Relaxed structures from a DFT study of an interstitial O2 molecule in amorphous In-Ga-Zn oxide (In:Ga:Zn = 3:2:1)

They can include metastable forms and reference structures, such as a clean host or a free molecule. Learned potentials proposed many of the starting structures, and made any amorphous part.

A periodic cell (Ga24In36O104Zn12, net moment 2 μB), relaxed in r2SCAN:
176
Lattice="13.0886 0 0 0 13.0886 0 0 0 13.0886" pbc="T T T"
O 8.273 9.921 0.017
O 2.869 0.6 0.066
O 5.108 2.869 0.124
Ga 7.583 8.238 0.332
O 2.967 10.673 0.295
O 10.626 0.374 0.442
O 3.772 5.301 0.38
In 12.579 7.292 0.506
O 3.219 8.029 0.637
O 10.736 8.293 0.78
O 0.113 1.17 0.864
O 11.639 5.366 1.014
In 7.137 11.486 1.102
O 8.053 4.731 1.177
O 0.432 9.135 1.188
O 5.435 10.277 1.179
Ga 8.421 2.839 1.315
O 10.226 3.093 1.318
Ga 1.841 1.446 1.378
Zn 4.649 6.785 1.409
O 5.678 0.081 1.454
In 3.767 12.174 1.49
In 0.703 4.693 1.748
Zn 11.582 1.829 1.786
O 2.166 3.22 1.801
In 4.224 3.767 1.762
O 10.911 10.808 1.8
O 7.805 7.595 2.082
Zn 2.091 8.358 2.173
Zn 10.176 12.515 2.23
O 0.767 6.672 2.412
O 5.507 5.341 2.488
Ga 7.279 5.835 2.493
O 2.769 0.523 2.652
In 10.564 4.545 2.741
In 9.852 8.203 2.69
O 8.374 11.933 2.65
In 12.628 10.134 2.795
O 7.754 2.189 2.876
O 12.446 3.605 2.939
Zn 6.031 1.26 3.044
Zn 4.981 9.538 2.952
O 4.068 7.854 3.153
O 11.282 0.617 3.278
O 3.758 11.073 3.309
O 10.164 6.332 3.542
O 4.633 2.641 3.583
O 0.557 11.724 3.679
O 1.26 9.068 3.787
O 11.305 9.051 3.98
Ga 12.843 0.205 4.078
O 6.327 10.423 4.11
O 0.857 1.685 4.157
O 7.467 5.321 4.248
Ga 7.762 12.011 4.383
In 2.969 1.476 4.498
O 9.853 3.566 4.539
In 0.693 7.064 4.47
O 6.091 12.996 4.478
Ga 0.161 3.345 4.563
Ga 8.554 2.214 4.674
O 1.124 4.912 4.746
O 8.774 8.33 4.714
In 5.771 4.157 4.788
In 2.171 10.745 4.751
Ga 4.838 11.64 4.838
O 3.947 5.225 4.921
Ga 3.976 7.133 4.851
O 8.868 0.372 4.956
In 8.957 6.28 5.305
O 6.865 2.497 5.416
In 6.979 9.039 5.498
O 3.267 12.712 5.46
O 5.572 7.443 5.692
In 10.251 9.61 5.67
O 2.4 7.383 5.76
O 4.086 10.19 5.785
O 8.442 10.875 5.751
O 12.46 0.161 5.917
Ga 2.545 4.557 5.913
O 2.327 2.7 6.141
O 12.366 3.216 6.173
O 12.79 7.462 6.203
In 10.361 0.217 6.438
Zn 6.227 1.003 6.395
Ga 10.586 3.681 6.384
O 10.435 5.512 6.521
O 1.011 10.439 6.508
O 9.492 2.243 6.674
O 11.111 11.19 6.666
O 5.855 4.632 6.931
O 7.872 6.907 7.065
Ga 12.88 11.69 7.109
O 5.963 12.308 7.09
In 0.329 1.667 7.189
Ga 6.107 6.438 7.173
In 1.266 8.513 7.246
Ga 11.481 6.833 7.332
O 10.339 8.334 7.425
Zn 3.078 12.616 7.434
O 6.744 9.502 7.53
Zn 4.993 10.333 7.483
O 2.427 4.989 7.692
In 7.803 11.429 7.794
O 1.167 12.881 7.832
O 4.064 1.165 7.929
O 9.177 12.994 8.16
O 11.664 1.077 8.302
O 6.705 1.807 8.299
Ga 6.181 3.624 8.468
Zn 0.635 4.792 8.501
In 8.261 8.25 8.636
In 8.808 2.071 8.691
O 12.232 5.911 8.705
O 3.785 11.16 8.689
O 10.492 3.674 8.804
O 5.39 6.92 8.771
O 2.689 8.297 8.769
O 12.886 8.594 8.797
O 0.795 2.898 8.874
In 2.951 2.608 8.973
In 3.385 6.267 9.023
In 11.145 9.667 9.027
O 9.113 10.201 9.014
O 12.272 11.455 9.005
O 7.859 4.016 9.138
In 5.471 0.19 9.158
O 4.632 3.885 9.44
Ga 9.396 4.886 9.654
O 9.423 6.728 9.697
O 6.85 11.843 9.661
In 10.681 12.715 9.708
Ga 3.137 9.805 9.81
In 11.787 2.415 9.96
In 0.893 12.47 9.95
O 2.386 0.784 10.126
O 1.504 5.695 10.191
In 13.043 7.149 10.253
O 9.807 1.429 10.47
O 7.372 8.711 10.516
O 1.694 10.663 10.582
In 5.787 7.417 10.892
O 12.468 0.523 10.956
O 5.038 1.224 10.987
O 4.016 6.257 10.997
In 7.991 10.76 11.001
O 10.799 9.024 11.065
O 4.244 9.087 11.133
O 4.172 11.886 11.172
O 2.803 3.193 11.289
Ga 9.986 7.415 11.362
O 9.887 11.68 11.377
Zn 1.127 4.127 11.464
O 6.513 5.372 11.529
Ga 3.262 1.391 11.595
O 12.367 3.553 11.579
O 9.558 4.557 11.575
In 4.696 4.288 11.662
O 11.579 6.47 11.676
O 0.878 8.038 11.921
O 5.094 11.578 11.896
Zn 9.189 0.609 12.205
In 2.492 6.646 12.319
Ga 11.24 4.728 12.411
O 7.497 12.529 12.42
Ga 8.043 5.206 12.45
O 8.618 6.996 12.508
In 1.171 10.086 12.533
O 12.607 11.344 12.568
In 6.184 1.132 12.726
Ga 12.28 0.055 12.757
O 7.989 2.127 12.816
O 0.905 5.457 12.936
In 10.698 10.279 12.872
Ga 4.338 9.376 12.997
O 5.803 7.882 13.066

A periodic cell (Ga24In36O104Zn12, net moment 2 μB), relaxed in HSE06:
176
Lattice="13.0886 0 0 0 13.0886 0 0 0 13.0886" pbc="T T T"
O 8.254 9.928 0.012
O 2.87 0.601 0.095
O 5.108 2.872 0.11
Ga 7.569 8.251 0.336
O 2.962 10.671 0.296
O 10.628 0.38 0.436
O 3.772 5.298 0.373
In 12.582 7.302 0.504
O 3.213 8.024 0.637
O 10.747 8.301 0.801
O 0.118 1.148 0.874
O 11.652 5.385 1.013
In 7.128 11.492 1.092
O 8.051 4.736 1.185
O 0.427 9.139 1.184
O 5.433 10.283 1.169
Ga 8.44 2.855 1.304
O 10.241 3.104 1.331
O 5.667 0.077 1.438
Ga 1.838 1.45 1.401
Zn 4.648 6.785 1.407
In 3.758 12.176 1.489
In 4.239 3.769 1.748
Zn 11.578 1.81 1.782
O 2.178 3.227 1.795
In 0.731 4.71 1.753
O 10.964 10.847 1.755
O 7.802 7.595 2.08
Zn 2.079 8.364 2.167
Zn 10.17 12.507 2.223
O 0.773 6.678 2.42
O 5.518 5.343 2.463
Ga 7.287 5.834 2.508
O 8.364 11.913 2.644
O 2.788 0.528 2.656
In 10.61 4.554 2.733
In 9.841 8.167 2.689
O 7.76 2.163 2.84
In 12.619 10.131 2.795
Zn 4.977 9.558 2.949
Zn 6.02 1.257 3.031
O 12.485 3.645 2.957
O 4.082 7.864 3.156
O 11.276 0.608 3.282
O 3.743 11.083 3.306
O 10.087 6.3 3.531
O 4.644 2.655 3.573
O 0.529 11.713 3.714
O 1.247 9.08 3.782
O 11.245 9.085 3.949
Ga 12.832 0.207 4.093
O 0.864 1.67 4.114
O 6.321 10.427 4.12
O 7.45 5.321 4.265
Ga 7.749 11.993 4.374
In 2.972 1.473 4.492
O 9.863 3.517 4.477
In 0.744 7.066 4.473
O 6.087 12.991 4.472
Ga 8.547 2.194 4.611
Ga 0.24 3.342 4.563
O 1.164 4.933 4.738
O 8.758 8.318 4.742
In 5.773 4.152 4.804
In 2.162 10.741 4.756
Ga 4.817 11.654 4.827
O 3.985 5.254 4.936
Ga 4 7.157 4.857
O 8.841 0.369 4.96
In 8.926 6.289 5.327
O 6.889 2.503 5.392
In 6.976 9.056 5.503
O 3.267 12.726 5.468
O 2.42 7.438 5.745
O 5.588 7.46 5.714
In 10.239 9.606 5.67
O 8.439 10.874 5.747
O 4.081 10.212 5.776
O 12.447 0.197 5.934
Ga 2.579 4.576 5.908
O 2.337 2.732 6.065
O 12.397 3.219 6.147
Ga 10.609 3.666 6.25
O 12.804 7.457 6.182
In 10.345 0.206 6.416
Zn 6.307 0.989 6.375
O 10.443 5.488 6.471
O 1.006 10.441 6.512
O 11.116 11.211 6.591
O 9.549 2.246 6.675
O 5.865 4.628 6.944
O 7.873 6.883 7.107
Ga 12.867 11.693 7.099
O 5.994 12.323 7.109
In 0.285 1.671 7.236
Ga 6.103 6.436 7.187
In 1.248 8.518 7.246
Ga 11.489 6.812 7.295
O 10.365 8.323 7.409
O 6.753 9.509 7.526
Zn 4.997 10.348 7.475
Zn 3.068 12.613 7.454
O 2.426 5.067 7.66
In 7.816 11.42 7.799
O 1.143 12.883 7.845
O 4.046 1.145 7.995
O 9.188 12.989 8.14
O 6.737 1.813 8.283
O 11.664 1.096 8.355
Ga 6.184 3.618 8.479
Zn 0.656 4.79 8.483
In 8.252 8.247 8.647
In 8.845 2.099 8.675
O 12.252 5.92 8.673
O 3.769 11.131 8.681
O 5.368 6.914 8.776
O 2.659 8.295 8.767
O 12.889 8.592 8.815
O 0.848 2.902 8.856
O 10.481 3.672 8.907
In 3.364 6.292 9.025
In 11.146 9.639 9.044
O 9.124 10.177 8.997
O 12.234 11.446 8.98
In 5.523 0.215 9.149
In 2.956 2.562 9.053
O 7.853 4.009 9.159
O 4.641 3.84 9.462
Ga 9.372 4.886 9.698
O 9.406 6.728 9.716
O 6.872 11.846 9.662
In 10.664 12.707 9.702
Ga 3.111 9.799 9.803
In 11.746 2.398 10.021
In 0.862 12.457 9.951
O 2.338 0.769 10.187
O 1.496 5.688 10.192
In 13.046 7.133 10.246
O 9.781 1.4 10.464
O 7.344 8.72 10.503
O 1.673 10.659 10.58
In 5.768 7.424 10.892
O 12.448 0.503 10.967
O 5.032 1.174 11.004
O 4 6.256 10.992
In 7.992 10.754 11.002
O 10.785 9.019 11.074
O 4.216 9.084 11.136
O 4.146 11.851 11.192
O 2.81 3.174 11.306
Ga 9.984 7.409 11.369
O 9.883 11.656 11.364
Zn 1.131 4.126 11.469
O 6.501 5.392 11.547
Ga 3.265 1.369 11.622
O 12.366 3.55 11.601
O 9.548 4.587 11.617
In 4.693 4.296 11.662
O 11.583 6.475 11.671
O 0.874 8.028 11.922
O 5.092 11.566 11.853
Zn 9.181 0.601 12.207
In 2.491 6.646 12.323
Ga 11.248 4.741 12.417
O 7.494 12.531 12.426
Ga 8.028 5.236 12.472
O 8.612 7.018 12.517
In 1.172 10.078 12.529
O 12.615 11.332 12.544
In 6.191 1.14 12.727
Ga 12.282 0.035 12.767
O 7.988 2.124 12.826
O 0.917 5.458 12.944
In 10.71 10.276 12.863
Ga 4.328 9.37 13
O 5.797 7.893 13.059

A periodic cell (Ga24In36O104Zn12, charge -1, net moment 1 μB), relaxed in r2SCAN:
176
Lattice="13.0886 0 0 0 13.0886 0 0 0 13.0886" pbc="T T T"
O 8.302 9.945 0.014
O 2.862 0.652 0.076
O 5.193 2.969 0.251
Ga 7.608 8.268 0.342
O 3.003 10.767 0.301
O 3.743 5.386 0.419
O 10.648 0.396 0.461
In 12.615 7.321 0.516
O 3.262 8.145 0.659
O 10.771 8.308 0.807
O 0.125 1.24 0.861
O 11.655 5.323 1.052
In 7.12 11.518 1.082
O 8.081 4.768 1.216
O 0.477 9.164 1.198
O 5.473 10.284 1.28
Ga 1.862 1.531 1.355
Ga 8.383 2.875 1.4
O 10.196 3.057 1.447
Zn 4.669 6.892 1.391
O 5.65 0.118 1.454
In 3.744 12.241 1.552
Zn 11.589 1.818 1.8
In 4.218 3.885 1.818
In 0.683 4.723 1.753
O 10.978 10.866 1.778
O 2.156 3.28 1.885
O 7.841 7.615 2.095
Zn 2.135 8.407 2.203
Zn 10.197 12.53 2.271
O 5.509 5.47 2.457
Ga 7.28 5.865 2.523
O 0.759 6.686 2.454
O 8.387 11.941 2.629
O 2.665 0.601 2.713
In 9.875 8.164 2.707
In 10.575 4.497 2.841
In 12.654 10.162 2.799
Zn 6.017 1.293 3.042
O 7.694 2.298 2.98
O 12.486 3.572 3.014
Zn 4.98 9.612 3.019
O 4.058 7.93 3.184
O 11.374 0.619 3.307
O 3.792 11.151 3.369
O 4.643 2.696 3.593
O 10.197 6.308 3.585
O 0.582 11.747 3.731
O 1.256 9.096 3.808
O 11.304 9.081 3.964
Ga 12.891 0.218 4.183
O 6.359 10.421 4.191
O 7.43 5.321 4.28
Ga 7.742 12.022 4.364
O 6.102 13.007 4.376
In 0.711 7.073 4.488
In 3.052 1.509 4.569
O 0.884 1.685 4.69
Ga 0.128 3.395 4.668
O 9.785 3.604 4.67
Ga 8.493 2.218 4.795
O 1.172 4.89 4.824
O 8.803 8.27 4.75
In 2.215 10.761 4.761
O 8.898 0.376 4.894
In 5.783 4.105 4.879
O 4.014 5.288 4.893
Ga 4.006 7.187 4.859
Ga 4.931 11.669 5.006
In 8.966 6.207 5.341
In 7.022 9.003 5.507
O 3.286 12.725 5.493
O 6.794 2.411 5.567
O 2.409 7.4 5.749
O 5.581 7.46 5.745
In 10.279 9.55 5.688
O 8.545 10.901 5.723
O 4.043 10.163 5.82
Ga 2.655 4.638 5.938
O 12.338 0.038 5.982
O 12.772 7.474 6.2
O 2.84 2.808 6.286
O 12.319 3.243 6.264
In 10.278 0.116 6.425
O 1.061 10.458 6.549
Zn 6.008 0.976 6.645
Ga 10.539 3.666 6.579
O 10.446 5.508 6.58
O 9.458 2.182 6.733
O 11.13 11.021 6.849
O 5.964 12.087 6.793
O 5.833 4.612 6.998
O 7.875 6.838 7.105
In 0.211 1.606 7.186
Ga 6.102 6.42 7.208
In 1.268 8.509 7.238
Ga 12.885 11.635 7.184
Ga 11.497 6.828 7.373
Zn 3.073 12.483 7.429
O 10.313 8.286 7.451
O 6.776 9.454 7.533
Zn 5.001 10.246 7.492
O 2.388 5.16 7.664
In 7.8 11.399 7.734
O 1.18 12.892 7.828
O 4.24 0.929 7.893
O 9.204 12.941 8.178
O 11.652 1.092 8.389
O 6.659 1.739 8.432
Ga 6.158 3.567 8.531
Zn 0.665 4.774 8.529
In 3.042 2.52 8.612
In 8.736 1.984 8.735
O 12.252 5.898 8.739
In 8.266 8.223 8.653
O 2.693 8.352 8.745
O 0.915 2.866 8.751
O 10.47 3.676 8.778
O 5.377 6.926 8.795
O 12.855 8.596 8.768
O 3.89 11.168 8.765
In 11.122 9.707 8.98
O 9.083 10.184 9.023
In 3.362 6.321 9.053
O 12.316 11.484 9.085
O 7.843 3.972 9.181
O 4.549 3.797 9.42
In 5.272 13.073 9.489
O 6.949 11.94 9.552
Ga 9.366 4.866 9.674
O 9.418 6.702 9.723
Ga 3.131 9.824 9.848
In 10.687 12.707 9.757
O 2.529 0.8 10.041
In 11.745 2.434 10.008
In 0.933 12.551 9.972
O 1.496 5.743 10.202
In 13.031 7.189 10.264
O 9.803 1.435 10.503
O 7.347 8.692 10.512
O 1.724 10.746 10.593
In 5.777 7.389 10.92
O 12.517 0.583 10.998
O 4.023 6.189 11.007
In 7.9 10.787 10.998
O 5.02 1.371 11.069
O 10.815 9.032 11.05
O 4.029 8.901 11.169
Ga 9.982 7.437 11.365
O 9.853 11.681 11.387
O 4.768 11.805 11.377
O 2.763 3.244 11.545
Zn 1.151 4.226 11.504
Ga 3.221 1.464 11.59
O 12.384 3.626 11.552
O 9.565 4.55 11.596
O 6.509 5.343 11.554
In 4.662 4.265 11.721
O 11.58 6.503 11.708
O 5.575 10.835 11.769
O 0.882 8.107 11.905
Zn 9.178 0.636 12.259
In 2.543 6.775 12.325
Ga 11.248 4.772 12.421
O 7.499 12.606 12.431
Ga 8.041 5.204 12.48
O 8.629 7 12.524
In 1.218 10.138 12.547
O 12.625 11.37 12.56
Ga 12.307 0.073 12.787
In 6.169 1.193 12.776
O 7.998 2.167 12.889
In 10.692 10.297 12.863
O 0.917 5.585 12.97
O 5.835 7.941 13.047
Ga 4.409 9.524 12.96

A periodic cell (Ga24In36O104Zn12, charge -1, net moment 1 μB), relaxed in HSE06:
176
Lattice="13.0886 0 0 0 13.0886 0 0 0 13.0886" pbc="T T T"
O 8.289 9.948 0.027
O 2.844 0.654 0.067
O 5.19 2.977 0.21
O 2.992 10.767 0.3
O 3.742 5.392 0.406
Ga 7.588 8.281 0.359
O 10.638 0.376 0.482
In 12.626 7.338 0.507
O 3.257 8.144 0.664
O 10.778 8.305 0.819
O 0.122 1.192 0.91
O 11.678 5.37 1.066
In 7.101 11.522 1.08
O 8.079 4.767 1.23
O 0.473 9.161 1.206
O 5.465 10.288 1.277
O 5.63 0.116 1.427
Ga 1.863 1.532 1.356
Ga 8.412 2.883 1.38
O 10.226 3.084 1.417
Zn 4.665 6.894 1.392
In 3.731 12.243 1.543
In 0.72 4.747 1.749
Zn 11.571 1.796 1.809
O 2.169 3.289 1.848
In 4.238 3.888 1.786
O 10.994 10.864 1.781
O 7.837 7.614 2.102
Zn 2.127 8.406 2.209
Zn 10.186 12.506 2.293
O 5.523 5.472 2.424
Ga 7.288 5.859 2.546
O 0.793 6.683 2.48
O 8.364 11.915 2.627
O 2.705 0.617 2.697
In 9.868 8.142 2.702
In 10.615 4.522 2.804
In 12.645 10.15 2.817
O 7.705 2.257 2.929
Zn 6 1.29 3.017
O 12.518 3.63 3.02
Zn 4.963 9.635 3.02
O 4.068 7.938 3.193
O 11.367 0.611 3.328
O 3.766 11.163 3.368
O 4.658 2.719 3.566
O 10.094 6.279 3.57
O 1.244 9.106 3.814
O 0.544 11.742 3.777
O 11.265 9.075 3.951
Ga 12.895 0.241 4.204
O 6.342 10.425 4.202
O 7.418 5.304 4.301
Ga 7.703 11.998 4.354
O 6.079 13.003 4.355
In 0.78 7.063 4.504
In 3.078 1.513 4.554
O 0.93 1.694 4.612
Ga 0.205 3.394 4.647
O 9.796 3.521 4.554
Ga 8.467 2.178 4.715
O 1.237 4.886 4.841
O 8.78 8.276 4.772
In 2.201 10.764 4.764
O 8.866 0.356 4.872
In 5.776 4.093 4.903
O 4.06 5.325 4.913
Ga 4.035 7.215 4.873
Ga 4.906 11.688 5.006
In 8.916 6.245 5.361
O 6.809 2.406 5.537
In 7.017 9.036 5.522
O 3.281 12.743 5.498
O 2.439 7.464 5.748
In 10.267 9.546 5.684
O 8.533 10.895 5.718
O 5.604 7.482 5.768
O 4.031 10.193 5.822
O 12.333 0.133 6.012
Ga 2.719 4.638 5.951
O 2.987 2.826 6.248
O 12.345 3.242 6.213
O 12.803 7.438 6.193
Ga 10.55 3.637 6.322
In 10.253 0.068 6.359
O 10.43 5.464 6.518
O 1.042 10.464 6.548
Zn 6.045 0.975 6.661
O 9.531 2.178 6.711
O 11.133 11.088 6.707
O 5.994 12.086 6.782
O 5.863 4.615 7.012
O 7.881 6.835 7.147
Ga 6.104 6.424 7.227
In 1.251 8.525 7.24
Ga 12.867 11.654 7.163
In 0.13 1.632 7.286
Ga 11.498 6.781 7.324
O 10.361 8.274 7.429
Zn 3.05 12.498 7.439
O 6.786 9.466 7.541
Zn 5.005 10.267 7.486
O 2.423 5.242 7.639
In 7.816 11.398 7.734
O 1.146 12.892 7.84
O 4.273 0.897 7.922
O 9.22 12.948 8.136
O 6.721 1.752 8.405
O 11.668 1.12 8.533
Ga 6.181 3.559 8.54
Zn 0.704 4.791 8.497
In 3.093 2.49 8.599
O 1.037 2.903 8.65
In 8.798 2.036 8.704
O 12.267 5.896 8.701
In 8.264 8.23 8.668
O 2.68 8.394 8.736
O 5.364 6.938 8.801
O 12.879 8.598 8.802
O 3.886 11.173 8.767
O 10.442 3.646 8.948
In 11.137 9.658 9.022
O 9.12 10.167 8.987
O 12.257 11.471 9.044
In 3.341 6.391 9.052
O 7.832 3.988 9.216
O 4.579 3.739 9.437
In 5.292 13.033 9.492
O 6.968 11.912 9.553
Ga 9.344 4.871 9.735
O 9.406 6.709 9.748
In 10.639 12.676 9.742
Ga 3.107 9.853 9.86
O 2.478 0.814 10.04
In 0.886 12.565 9.968
In 11.625 2.4 10.177
O 1.485 5.743 10.195
In 13.025 7.161 10.261
O 9.739 1.367 10.52
O 7.331 8.704 10.503
O 1.696 10.774 10.598
In 5.763 7.401 10.922
O 4.004 6.199 10.992
In 7.892 10.776 11.017
O 12.5 0.551 11.056
O 5.002 1.284 11.077
O 10.801 9.023 11.071
O 3.987 8.9 11.174
O 4.761 11.707 11.325
Ga 9.977 7.43 11.385
O 9.84 11.644 11.385
Zn 1.157 4.232 11.509
Ga 3.206 1.455 11.577
O 2.769 3.241 11.552
O 12.384 3.616 11.629
O 6.49 5.374 11.577
In 4.645 4.282 11.705
O 9.55 4.582 11.662
O 11.579 6.501 11.706
O 5.578 10.803 11.768
O 0.874 8.107 11.9
Zn 9.158 0.594 12.281
In 2.546 6.792 12.326
O 7.475 12.589 12.433
Ga 11.245 4.787 12.456
Ga 8.016 5.239 12.51
O 8.615 7.024 12.541
In 1.212 10.133 12.547
O 12.611 11.334 12.584
Ga 12.303 0.031 12.833
In 6.165 1.197 12.769
O 7.994 2.138 12.903
In 10.687 10.286 12.88
O 0.926 5.609 12.973
O 5.825 7.956 13.038
Ga 4.396 9.52 12.963

A periodic cell (Ga24In36O104Zn12, charge -2), relaxed in r2SCAN:
176
Lattice="13.0886 0 0 0 13.0886 0 0 0 13.0886" pbc="T T T"
O 8.332 9.936 0.03
O 2.822 0.657 0.056
O 5.154 2.944 0.225
O 3.065 10.747 0.341
O 3.758 5.391 0.404
Ga 7.622 8.266 0.357
O 10.627 0.379 0.475
In 12.641 7.341 0.52
O 3.289 8.146 0.685
O 10.79 8.303 0.799
O 0.098 1.229 0.885
O 11.666 5.314 1.035
In 7.059 11.506 1.049
O 8.099 4.784 1.223
O 0.504 9.187 1.222
Ga 1.84 1.536 1.343
O 5.616 0.104 1.415
Ga 8.363 2.886 1.387
O 10.179 3.044 1.445
Zn 4.67 6.879 1.419
O 5.59 10.109 1.416
In 3.717 12.25 1.591
In 0.67 4.731 1.734
Zn 11.557 1.796 1.823
In 4.209 3.871 1.797
O 10.941 10.82 1.804
O 2.141 3.289 1.856
O 7.874 7.607 2.099
Zn 2.169 8.446 2.224
Zn 10.137 12.488 2.275
O 0.729 6.69 2.442
O 5.518 5.433 2.474
Ga 7.284 5.876 2.52
O 8.338 11.868 2.632
O 2.649 0.621 2.708
In 9.888 8.2 2.704
In 10.571 4.508 2.812
In 12.653 10.165 2.814
Zn 5.998 1.263 3.025
O 7.677 2.278 2.952
O 12.474 3.565 2.996
Zn 4.975 9.614 3.148
O 4.07 7.898 3.203
O 11.33 0.58 3.308
O 3.763 11.132 3.376
O 4.635 2.682 3.574
O 10.234 6.326 3.576
O 0.571 11.758 3.728
O 1.26 9.098 3.823
O 11.325 9.063 3.993
Ga 12.852 0.211 4.19
O 7.437 5.352 4.284
O 6.33 10.399 4.347
O 6.061 12.954 4.309
Ga 7.694 11.979 4.371
In 0.676 7.085 4.474
In 3.042 1.502 4.573
Ga 0.126 3.382 4.646
O 9.782 3.588 4.635
O 0.861 1.669 4.657
O 8.787 8.299 4.736
Ga 8.503 2.188 4.76
In 5.793 4.101 4.838
O 1.152 4.886 4.809
In 2.216 10.788 4.768
O 8.875 0.345 4.857
O 4.012 5.238 4.893
Ga 3.987 7.128 4.853
Ga 4.971 11.672 5.199
In 8.99 6.24 5.314
O 6.811 2.422 5.523
O 3.291 12.736 5.513
In 7.016 8.967 5.631
O 2.383 7.308 5.713
In 10.263 9.549 5.701
O 5.506 7.46 5.816
O 8.543 10.907 5.782
Ga 2.621 4.644 5.938
O 3.989 10.177 5.884
O 12.306 0.043 5.99
O 12.315 3.24 6.243
O 12.808 7.451 6.231
O 2.757 2.802 6.268
In 10.225 0.026 6.402
Ga 10.53 3.643 6.534
O 1.029 10.45 6.519
O 10.427 5.489 6.575
Zn 6.029 1.073 6.664
O 9.469 2.15 6.704
O 6.015 12.242 6.792
O 11.142 11.01 6.854
O 5.878 4.585 6.981
O 7.866 6.944 7.033
In 0.202 1.616 7.186
Ga 6.13 6.381 7.206
In 1.336 8.521 7.241
Ga 12.893 11.642 7.188
Ga 11.503 6.801 7.352
O 10.351 8.268 7.442
Zn 3.118 12.519 7.453
O 6.603 9.455 7.623
Zn 4.543 9.576 7.644
O 2.453 5.084 7.709
In 7.686 11.379 7.776
O 1.189 12.903 7.811
O 4.244 1.023 7.892
O 9.188 12.927 8.177
O 11.678 1.077 8.422
O 3.067 8.381 8.38
O 6.686 1.77 8.454
In 3.027 2.589 8.623
Ga 6.178 3.586 8.558
Zn 0.684 4.823 8.552
In 8.767 1.981 8.719
In 8.208 8.241 8.68
O 3.999 11.256 8.722
O 0.877 2.9 8.763
O 10.487 3.665 8.766
O 12.247 5.926 8.757
O 5.504 6.857 8.839
O 12.959 8.663 8.789
In 11.129 9.699 8.946
In 3.412 6.397 9.014
O 9.069 10.159 8.963
O 12.319 11.487 9.091
O 7.875 3.995 9.153
O 4.578 3.827 9.438
In 5.296 0.003 9.454
O 7.013 12.031 9.622
Ga 9.396 4.868 9.659
O 9.399 6.706 9.706
In 10.657 12.694 9.757
O 2.509 0.846 10.022
In 11.776 2.437 10.006
In 0.902 12.609 9.958
O 1.515 5.839 10.182
In 13.013 7.249 10.278
Ga 3.579 10.497 10.359
O 9.817 1.446 10.505
O 7.364 8.7 10.558
O 1.825 10.922 10.703
In 5.796 7.394 10.949
O 12.498 0.587 11.031
O 5.018 1.376 11.044
O 4.028 6.225 10.989
O 10.86 9.005 11.012
In 7.831 10.814 11.072
O 4.037 8.94 11.218
Ga 9.977 7.439 11.345
O 4.744 11.701 11.314
O 9.85 11.626 11.363
O 2.764 3.263 11.5
O 12.417 3.652 11.534
Zn 1.177 4.287 11.481
Ga 3.226 1.472 11.578
O 9.585 4.553 11.582
O 6.52 5.331 11.558
In 4.661 4.281 11.704
O 11.582 6.513 11.703
O 0.88 8.152 11.925
O 5.707 10.843 12.028
Zn 9.192 0.73 12.268
In 2.566 6.835 12.313
Ga 11.267 4.785 12.399
Ga 8.056 5.191 12.474
O 8.644 6.993 12.524
O 7.59 12.685 12.492
In 1.248 10.168 12.582
O 12.614 11.355 12.607
In 6.172 1.185 12.745
Ga 12.291 0.059 12.808
O 7.965 2.267 12.842
In 10.68 10.288 12.857
O 0.942 5.622 12.959
Ga 4.525 9.519 13.031
O 5.863 7.873 13.068
